Relaxed structures: F-43m ZnTe(110) on F-43m DyNiSb(110)

1 cell of ZnTe(110) on 1 of DyNiSb(110), with [1-10] along [1-10]; the film is strained by +3.4% and +3.4% in the plane and −2.0% along its normal. The learned potential PET-MAD placed the film on the substrate, for up to three pairs of terminations. DFT then relaxed up to 6 Å on each side of the interface, with the rest of the substrate held and the rest of the film rigid, and the same atoms of each slab alone.

The interface (10 Dy, 10 Ni, 10 Sb, 9 Te and 9 Zn atoms), relaxed in r2SCAN+rVV10:
48
Lattice="4.4503 0 0 0 6.2937 0 0 0 53.76" pbc="T T F"
Sb 2.225 0.064 7.21
Dy 2.222 3.194 7.268
Ni 4.447 1.507 7.461
Sb 4.448 3.159 9.5
Ni 2.225 4.696 9.518
Dy 0 6.29 9.524
Sb 2.225 0 11.754
Ni 0 1.573 11.754
Dy 2.225 3.147 11.754
Dy 0 0 13.979
Sb 0 3.147 13.979
Ni 2.225 4.72 13.979
Sb 2.225 0 16.204
Ni 0 1.573 16.204
Dy 2.225 3.147 16.204
Dy 0 0 18.43
Sb 0 3.147 18.43
Ni 2.225 4.72 18.43
Sb 2.225 0 20.655
Ni 0 1.573 20.655
Dy 2.225 3.147 20.655
Dy 0 0.002 22.873
Sb 0 3.151 22.876
Ni 2.226 4.727 22.877
Sb 2.226 0.006 25.09
Ni 0.001 1.571 25.1
Dy 2.226 3.151 25.109
Dy 0.001 0.032 27.287
Sb 0.001 3.223 27.315
Ni 2.227 4.756 27.259
Te 2.228 6.271 29.498
Zn 0.006 1.87 29.577
Te 0.005 3.272 31.745
Zn 2.23 4.777 31.673
Te 2.232 0.107 33.788
Zn 0.007 1.614 33.822
Te 0.008 3.264 35.907
Zn 2.234 4.79 35.908
Te 2.233 0.117 38.016
Zn 0.009 1.644 38.017
Te 0.008 3.264 40.125
Zn 2.234 4.79 40.126
Te 2.233 0.103 42.242
Zn 0.009 1.633 42.213
Te 0.004 3.268 44.329
Zn 2.232 4.788 44.392
Zn 0.004 1.173 45.876
Te 2.23 6.278 46.567

The strained slab of F-43m ZnTe(110) alone (9 Te and 9 Zn atoms), relaxed in r2SCAN+rVV10:
18
Lattice="4.4503 0 0 0 6.2937 0 0 0 30.24" pbc="T T F"
Te 2.237 6.292 6.571
Zn 0.011 1.189 7.263
Zn 2.239 4.804 8.748
Te 0.013 3.285 8.812
Te 2.239 0.118 10.895
Zn 0.016 1.646 10.926
Te 0.013 3.279 13.009
Zn 2.239 4.806 13.01
Te 2.239 0.132 15.118
Zn 0.014 1.659 15.119
Te 0.013 3.279 17.227
Zn 2.239 4.806 17.228
Te 2.238 0.118 19.344
Zn 0.014 1.649 19.315
Te 0.01 3.283 21.431
Zn 2.237 4.803 21.494
Zn 0.009 1.188 22.978
Te 2.236 0 23.669
